Relaxed structures: F-43m ZnS(110) on R-3m RbNdO2(10-14)

4 cells of ZnS(110) on 3 of RbNdO2(10-14), with [1-10] along [20-2-1]; the film is strained by +2.1% and +1.5% in the plane and −1.1% along its normal. The learned potential PET-MAD placed the film on the substrate, for up to three pairs of terminations. DFT then relaxed up to 6 Å on each side of the interface, with the rest of the substrate held and the rest of the film rigid, and the same atoms of each slab alone.

The interface (21 Nd, 42 O, 21 Rb, 40 S and 40 Zn atoms), relaxed in r2SCAN+rVV10:
164
Lattice="0 7.7528 0 -10.9017 0 0 0 0 50.4" pbc="T T F"
Rb -10.897 5.156 7.073
Rb -7.263 5.156 7.073
Rb -3.629 5.156 7.073
O -9.087 7.481 7.3
O -5.453 7.481 7.3
O -1.819 7.481 7.3
Nd -7.27 1.206 7.423
Nd -3.636 1.206 7.423
Nd -0.003 1.206 7.423
O -9.086 2.878 7.615
O -5.452 2.878 7.615
O -1.818 2.878 7.615
O -10.9 1.465 9.771
O -7.267 1.465 9.771
O -3.633 1.465 9.771
Nd -9.088 3.103 10.001
Nd -5.454 3.103 10.001
Nd -1.82 3.103 10.001
Rb -9.081 6.901 10.055
Rb -5.447 6.901 10.055
Rb -1.813 6.901 10.055
O -7.268 4.665 10.281
O -3.634 4.665 10.281
O 0 4.665 10.281
O -9.085 3.244 12.522
O -5.451 3.244 12.522
O -1.817 3.244 12.522
Rb -7.268 0.94 12.758
Rb -3.634 0.94 12.758
Rb 0 0.94 12.758
Nd -7.268 4.816 12.758
Nd -3.634 4.816 12.758
Nd 0 4.816 12.758
O -9.085 6.388 12.994
O -5.451 6.388 12.994
O -1.817 6.388 12.994
O -7.268 4.948 15.168
O -3.634 4.948 15.168
O 0 4.948 15.168
Rb -9.085 2.643 15.404
Rb -5.451 2.643 15.404
Rb -1.817 2.643 15.404
Nd -9.085 6.519 15.404
Nd -5.451 6.519 15.404
Nd -1.817 6.519 15.404
O -7.268 0.338 15.64
O -3.634 0.338 15.64
O 0 0.338 15.64
O -9.085 6.651 17.815
O -5.451 6.651 17.815
O -1.817 6.651 17.815
Nd -7.268 0.47 18.051
Nd -3.634 0.47 18.051
Nd 0 0.47 18.051
Rb -7.268 4.346 18.051
Rb -3.634 4.346 18.051
Rb 0 4.346 18.051
O -9.085 2.042 18.286
O -5.451 2.042 18.286
O -1.817 2.042 18.286
O -7.249 0.622 20.444
O -3.614 0.6 20.48
O -0.019 0.615 20.461
Nd -9.071 2.128 20.698
Nd -1.819 2.197 20.709
Rb -9.039 6.047 20.665
Rb -1.808 6.086 20.683
Nd -5.44 2.146 20.751
Rb -5.513 6.129 20.899
O -7.234 3.74 21.011
O -0.011 3.752 20.962
O -3.621 3.837 21.105
O -9.072 2.246 23.048
O -5.39 2.32 23.086
O -1.836 2.319 23.068
O -9.06 5.331 23.237
Nd -10.801 3.832 23.32
Nd -7.328 3.828 23.304
Rb -0.001 7.736 23.292
Rb -3.542 0.033 23.49
Nd -3.605 3.781 23.457
O -5.585 5.358 23.936
Rb -7.514 7.722 24.116
O -1.667 5.263 24.222
Zn -5.54 5.474 25.877
Zn -0.874 5.484 25.978
S -10.213 3.588 26.22
S -4.479 3.459 26.305
S -10.235 7.37 26.255
S -4.589 7.51 26.34
Zn -0.238 1.611 26.757
Zn -5.655 1.646 26.859
S -7.298 5.497 27.865
Zn -8.749 3.688 28.028
Zn -8.764 7.309 28.042
S -7.514 1.629 28.113
S -1.941 5.515 28.098
S -1.968 1.623 28.234
Zn -3.228 3.607 28.232
Zn -3.266 7.408 28.217
Zn -6.081 5.512 29.897
Zn -6.046 1.635 30.002
Zn -0.501 1.637 30.048
S -10.095 3.592 29.973
S -4.721 3.577 30.018
Zn -0.545 5.515 29.977
S -10.094 7.434 29.987
S -4.726 7.445 30.031
S -7.405 1.636 31.865
S -1.955 1.636 31.865
Zn -8.74 3.575 31.866
Zn -3.29 3.575 31.866
S -7.405 5.513 31.865
S -1.955 5.513 31.865
Zn -8.74 7.451 31.866
Zn -3.29 7.451 31.866
Zn -6.015 1.636 33.743
Zn -0.564 1.636 33.743
S -10.131 3.575 33.743
S -4.68 3.575 33.743
Zn -6.015 5.513 33.743
Zn -0.564 5.513 33.743
S -10.131 7.451 33.743
S -4.68 7.451 33.743
S -7.405 1.636 35.62
S -1.955 1.636 35.62
Zn -8.74 3.575 35.621
Zn -3.29 3.575 35.621
S -7.405 5.513 35.62
S -1.955 5.513 35.62
Zn -8.74 7.451 35.621
Zn -3.29 7.451 35.621
Zn -6.015 1.636 37.498
Zn -0.564 1.636 37.498
S -10.131 3.575 37.498
S -4.68 3.575 37.498
Zn -6.015 5.513 37.498
Zn -0.564 5.513 37.498
S -10.131 7.451 37.498
S -4.68 7.451 37.498
S -7.392 1.643 39.39
S -1.941 1.643 39.39
Zn -8.734 3.582 39.351
Zn -3.283 3.582 39.351
S -7.392 5.52 39.39
S -1.941 5.52 39.39
Zn -8.734 7.458 39.351
Zn -3.283 7.458 39.351
S -10.132 3.587 41.242
S -4.681 3.587 41.242
S -10.132 7.463 41.242
S -4.681 7.463 41.242
Zn -6.015 1.649 41.324
Zn -0.564 1.649 41.324
Zn -6.015 5.525 41.324
Zn -0.564 5.525 41.324
Zn -8.361 3.59 42.679
Zn -2.91 3.59 42.679
Zn -8.361 7.466 42.679
Zn -2.91 7.466 42.679
S -7.331 1.651 43.221
S -1.88 1.651 43.221
S -7.331 5.527 43.221
S -1.88 5.527 43.221

The strained slab of F-43m ZnS(110) alone (40 S and 40 Zn atoms), relaxed in r2SCAN+rVV10:
80
Lattice="0 7.7528 0 -10.9017 0 0 0 0 30.24" pbc="T T F"
S -10.026 3.624 6.58
S -4.575 3.623 6.58
S -10.026 7.5 6.58
S -4.575 7.501 6.58
Zn -5.603 1.686 7.121
Zn -0.151 1.686 7.122
Zn -5.602 5.563 7.123
Zn -0.151 5.563 7.122
Zn -8.71 3.62 8.479
Zn -3.259 3.62 8.479
Zn -8.71 7.497 8.479
Zn -3.259 7.497 8.479
S -7.376 1.682 8.564
S -1.925 1.682 8.564
S -7.376 5.558 8.564
S -1.925 5.558 8.564
S -10.086 3.615 10.414
S -4.635 3.615 10.414
S -10.086 7.492 10.414
S -4.635 7.492 10.414
Zn -5.975 1.677 10.453
Zn -0.524 1.677 10.453
Zn -5.975 5.554 10.453
Zn -0.524 5.554 10.453
S -7.377 1.67 12.305
S -1.927 1.67 12.305
Zn -8.712 3.608 12.306
Zn -3.261 3.608 12.306
S -7.377 5.546 12.305
S -1.927 5.546 12.305
Zn -8.712 7.485 12.306
Zn -3.261 7.485 12.306
Zn -5.987 1.67 14.183
Zn -0.536 1.67 14.183
S -10.103 3.608 14.182
S -4.652 3.608 14.182
Zn -5.987 5.546 14.183
Zn -0.536 5.546 14.183
S -10.103 7.485 14.182
S -4.652 7.485 14.182
S -7.377 1.67 16.06
S -1.927 1.67 16.06
Zn -8.712 3.608 16.061
Zn -3.261 3.608 16.061
S -7.377 5.546 16.06
S -1.927 5.546 16.06
Zn -8.712 7.485 16.061
Zn -3.261 7.485 16.061
Zn -5.987 1.67 17.938
Zn -0.536 1.67 17.938
S -10.103 3.608 17.937
S -4.652 3.608 17.937
Zn -5.987 5.546 17.938
Zn -0.536 5.546 17.938
S -10.103 7.485 17.937
S -4.652 7.485 17.937
S -7.364 1.677 19.83
S -1.913 1.677 19.83
Zn -8.706 3.616 19.791
Zn -3.255 3.616 19.791
S -7.364 5.554 19.83
S -1.913 5.554 19.83
Zn -8.706 7.492 19.791
Zn -3.255 7.492 19.791
S -10.104 3.621 21.682
S -4.653 3.621 21.682
S -10.104 7.497 21.682
S -4.653 7.497 21.682
Zn -5.987 1.683 21.764
Zn -0.536 1.683 21.764
Zn -5.987 5.559 21.764
Zn -0.536 5.559 21.764
Zn -8.332 3.624 23.118
Zn -2.882 3.624 23.118
Zn -8.332 7.5 23.118
Zn -2.882 7.5 23.118
S -7.303 1.685 23.66
S -1.852 1.685 23.66
S -7.303 5.561 23.66
S -1.852 5.561 23.66
